Relaxed surfaces of Zr4CN3 (R-3m)

Miller indices refer to the conventional cell with roughly a = 3.2 Å, c = 31.8 Å. A slab's termination, or an adsorbate's site, needn't be the most stable one. Unless it was free, the lattice is the bulk crystal's, which may come from another functional.

A (01-18) slab (5 C, 15 N and 20 Zr atoms), relaxed in PBEsol:
40
Lattice="3.2417 0 0 0 12.9641 0 0 0 24.2189" pbc="T T F"
N 0 0.047 7.509
N 0 3.248 7.517
N 0 6.405 7.51
C 0 9.739 7.487
Zr 1.621 8.105 7.587
Zr 1.621 11.364 7.632
Zr 1.621 1.623 7.68
Zr 1.621 4.835 7.65
Zr 0 0.03 9.832
N 1.621 1.615 9.848
Zr 0 3.2 9.847
N 1.621 4.832 9.774
Zr 0 6.493 9.846
C 1.621 8.102 9.781
Zr 0 9.715 9.823
N 1.621 11.368 9.803
Zr 1.621 1.598 12.11
N 0 3.203 12.117
Zr 1.621 4.855 12.122
C 0 6.479 12.109
Zr 1.621 8.103 12.097
N 0 9.755 12.102
Zr 1.621 11.361 12.109
N 0 12.961 12.109
N 1.621 1.59 14.416
Zr 0 3.243 14.396
C 1.621 4.856 14.438
Zr 0 6.465 14.373
N 1.621 8.126 14.445
Zr 0 9.759 14.372
N 1.621 11.343 14.371
Zr 0 12.928 14.387
Zr 1.621 11.335 16.539
Zr 1.621 1.594 16.587
Zr 1.621 4.853 16.632
Zr 1.621 8.123 16.569
C 0 3.219 16.732
N 0 6.553 16.709
N 0 9.71 16.702
N 0 12.911 16.71

A (0 1 -1 11) slab (6 C, 18 N and 24 Zr atoms), relaxed in PBEsol with the first 18 atoms held:
48
Lattice="3.2417 0 0 1.6209 14.7643 0 0 0 26.7894" pbc="T T F"
N 1.621 8.679 11.239
Zr 3.242 10.315 11.525
C 1.621 11.912 11.773
Zr 3.242 13.509 12.021
N 3.242 0.381 12.307
Zr 1.621 1.967 12.544
N 3.242 3.551 12.779
Zr 1.621 5.136 13.015
N 3.242 6.721 13.252
Zr 1.621 8.358 13.538
C 3.242 9.955 13.786
Zr 1.621 11.552 14.034
N 3.242 13.188 14.32
Zr 3.242 0.01 14.556
N 1.621 1.594 14.792
Zr 3.242 3.178 15.027
N 1.621 4.764 15.264
Zr 3.242 6.4 15.55
Zr 3.242 14.429 7.569
C 3.242 1.126 7.745
Zr 1.621 2.748 8.172
N 3.242 4.341 8.259
Zr 1.621 5.853 8.646
N 3.242 7.469 8.73
Zr 1.621 9.006 9.118
N 3.242 10.571 9.242
Zr 1.621 12.19 9.512
C 3.242 13.864 9.692
Zr 3.242 0.691 10.055
N 1.621 2.349 10.286
Zr 3.242 3.94 10.563
N 1.621 5.514 10.785
Zr 3.242 7.089 11.031
C 1.621 7.979 15.827
Zr 3.241 9.58 16.023
N 1.621 11.196 16.336
Zr 3.242 12.786 16.524
N 1.621 14.411 16.83
Zr 1.621 1.306 17.193
N 3.242 2.848 17.28
Zr 1.621 4.466 17.439
C 3.242 6.025 17.849
Zr 1.621 7.626 18.003
N 3.242 9.272 18.346
Zr 1.621 10.822 18.438
N 3.242 12.326 18.793
Zr 1.621 14.03 18.947
N 1.621 0.518 19.122

A (0 1 -1 11) slab (12 C, 36 N and 48 Zr atoms), relaxed in PBEsol:
96
Lattice="6.4835 0 0 1.6209 14.7643 0 0 0 27.0752" pbc="T T F"
N 6.486 11.733 7.615
Zr 1.552 13.072 7.875
Zr 4.933 13.071 7.879
N 3.243 14.607 7.963
N 6.485 14.6 8.014
Zr 3.23 1.458 8.341
Zr 6.498 1.457 8.344
C 1.622 3.071 8.502
C 4.863 3.071 8.494
Zr 3.244 4.63 8.881
Zr 6.483 4.635 8.88
N 1.621 6.252 9.008
N 4.864 6.252 9.007
Zr 3.242 7.769 9.404
Zr 6.483 7.776 9.404
N 1.631 9.374 9.509
N 4.854 9.376 9.509
Zr 6.484 10.918 9.572
Zr 3.243 10.882 9.775
N 1.612 12.582 9.94
N 4.873 12.582 9.941
Zr 3.243 14.237 10.296
Zr 6.484 14.242 10.315
C 3.24 1.079 10.509
C 6.487 1.082 10.506
Zr 1.623 2.661 10.803
Zr 4.862 2.662 10.801
N 3.243 4.298 11.026
N 6.484 4.297 11.026
Zr 1.622 5.889 11.303
Zr 4.862 5.89 11.305
N 3.241 7.472 11.541
N 6.484 7.46 11.545
Zr 1.61 9.048 11.793
Zr 4.874 9.046 11.79
N 3.244 10.64 11.966
N 6.484 10.631 11.952
Zr 1.616 12.268 12.266
Zr 4.868 12.266 12.258
C 3.241 13.858 12.54
C 6.485 13.864 12.561
Zr 3.242 0.702 12.785
Zr 6.485 0.702 12.766
N 1.618 2.332 13.055
N 4.864 2.333 13.056
Zr 3.242 3.929 13.303
Zr 6.483 3.922 13.304
N 1.618 5.509 13.538
N 4.866 5.508 13.537
Zr 3.241 7.089 13.772
Zr 6.484 7.096 13.771
N 1.619 8.684 14.019
N 4.866 8.685 14.02
Zr 3.241 10.315 14.291
Zr 6.482 10.316 14.309
C 1.62 11.918 14.514
C 4.863 11.924 14.536
Zr 3.237 13.516 14.817
Zr 6.488 13.513 14.809
N 3.24 0.378 15.109
N 6.483 0.386 15.124
Zr 1.609 1.972 15.285
Zr 4.874 1.969 15.282
N 3.242 3.546 15.534
N 6.483 3.557 15.53
Zr 1.621 5.127 15.771
Zr 4.861 5.129 15.772
N 3.241 6.72 16.049
N 6.483 6.721 16.049
Zr 1.621 8.355 16.274
Zr 4.86 8.357 16.272
C 3.244 9.938 16.566
C 6.48 9.936 16.569
Zr 1.62 11.54 16.76
Zr 4.861 11.545 16.779
N 3.231 13.2 17.134
N 6.492 13.2 17.135
Zr 3.241 0.136 17.3
Zr 6.483 0.1 17.504
N 1.63 1.642 17.566
N 4.852 1.643 17.566
Zr 3.241 3.248 17.671
Zr 6.484 3.241 17.671
N 1.62 4.765 18.068
N 4.862 4.765 18.067
Zr 3.239 6.387 18.194
Zr 6.484 6.383 18.196
C 1.62 7.947 18.581
C 4.862 7.947 18.573
Zr 3.254 9.56 18.734
Zr 6.469 9.56 18.732
N 1.619 11.182 19.061
N 4.861 11.175 19.112
Zr 3.172 12.711 19.196
Zr 6.552 12.71 19.201
N 1.618 14.049 19.46

A (01-15) slab (8 C, 24 N and 32 Zr atoms), relaxed in PBEsol:
64
Lattice="6.4835 0 0 1.6209 11.5721 0 0 0 25.2708" pbc="T T F"
N 4.862 2.595 7.647
Zr 3.314 1.273 7.971
Zr 6.412 1.273 7.972
N 3.241 11.332 8.14
N 6.482 11.333 8.179
Zr 1.634 9.767 8.61
Zr 4.849 9.769 8.611
C 3.241 8.182 8.778
C 6.483 8.189 8.783
Zr 1.62 6.624 9.18
Zr 4.863 6.628 9.176
N 3.23 4.991 9.418
N 6.495 4.993 9.412
Zr 4.863 3.488 9.572
Zr 1.621 3.5 9.77
N 3.249 1.84 10.044
N 6.476 1.84 10.044
Zr 1.62 0.235 10.42
Zr 4.863 0.244 10.442
N 1.619 10.223 10.729
N 4.864 10.225 10.729
Zr 3.242 8.626 11.078
Zr 6.483 8.627 11.088
C 1.62 7.029 11.318
C 4.863 7.034 11.317
Zr 3.25 5.456 11.697
Zr 6.474 5.451 11.695
N 1.621 3.819 11.912
N 4.863 3.814 11.9
Zr 3.256 2.25 12.28
Zr 6.47 2.247 12.278
N 1.622 0.687 12.611
N 4.861 0.669 12.66
Zr 1.634 10.681 12.992
Zr 4.849 10.678 12.991
N 3.241 9.114 13.37
N 6.483 9.109 13.359
Zr 1.63 7.477 13.576
Zr 4.854 7.472 13.574
C 3.241 5.894 13.953
C 6.484 5.899 13.953
Zr 1.621 4.301 14.183
Zr 4.862 4.302 14.193
N 3.24 2.703 14.542
N 6.485 2.705 14.542
Zr 1.62 1.111 14.829
Zr 4.864 1.12 14.851
N 1.628 11.088 15.227
N 4.855 11.088 15.227
Zr 6.484 9.428 15.501
Zr 3.241 9.44 15.699
N 1.609 7.935 15.858
N 4.874 7.937 15.853
Zr 3.241 6.299 16.095
Zr 6.484 6.304 16.091
C 1.621 4.739 16.488
C 4.863 4.746 16.492
Zr 3.255 3.159 16.66
Zr 6.47 3.161 16.661
N 1.622 1.595 17.092
N 4.863 1.596 17.13
Zr 0.072 0.083 17.299
Zr 3.17 0.082 17.299
N 3.242 10.333 17.624

A (0 1 -1 14) slab (6 C, 18 N and 24 Zr atoms), relaxed in PBEsol:
48
Lattice="3.2417 0 0 0 16.8424 0 0 0 25.5168" pbc="T T F"
N 0 15.294 7.731
Zr 0 8.274 7.969
Zr 1.621 16.513 8.047
C 1.621 9.692 8.32
N 0 1.312 8.427
Zr 1.621 2.758 8.949
Zr 0 11.236 8.945
N 0 4.27 9.227
N 1.621 12.768 9.268
Zr 0 14.273 9.546
Zr 1.621 5.834 9.666
C 0 7.482 10.009
N 1.621 15.889 10.113
Zr 0 0.606 10.636
Zr 1.621 9.016 10.568
N 1.621 2.152 10.988
N 0 10.638 10.998
Zr 0 3.712 11.494
Zr 1.621 12.184 11.496
C 1.621 5.305 11.801
N 0 13.733 11.809
Zr 0 6.872 12.269
Zr 1.621 15.232 12.339
N 1.621 8.454 12.762
N 0 16.794 12.755
Zr 1.621 1.534 13.248
Zr 0 10.016 13.177
C 0 3.101 13.716
N 1.621 11.515 13.708
Zr 1.621 4.694 14.023
Zr 0 13.064 14.021
N 0 6.254 14.529
N 1.621 14.61 14.518
Zr 1.621 7.799 14.881
Zr 0 16.232 14.949
N 0 9.359 15.403
C 1.621 0.923 15.508
Zr 0 2.572 15.851
Zr 1.621 10.975 15.971
N 0 12.48 16.249
N 1.621 4.135 16.289
Zr 0 5.648 16.568
Zr 1.621 14.012 16.572
N 1.621 7.094 17.09
C 0 15.556 17.197
Zr 1.621 0.132 17.547
Zr 0 8.735 17.47
N 1.621 9.954 17.786
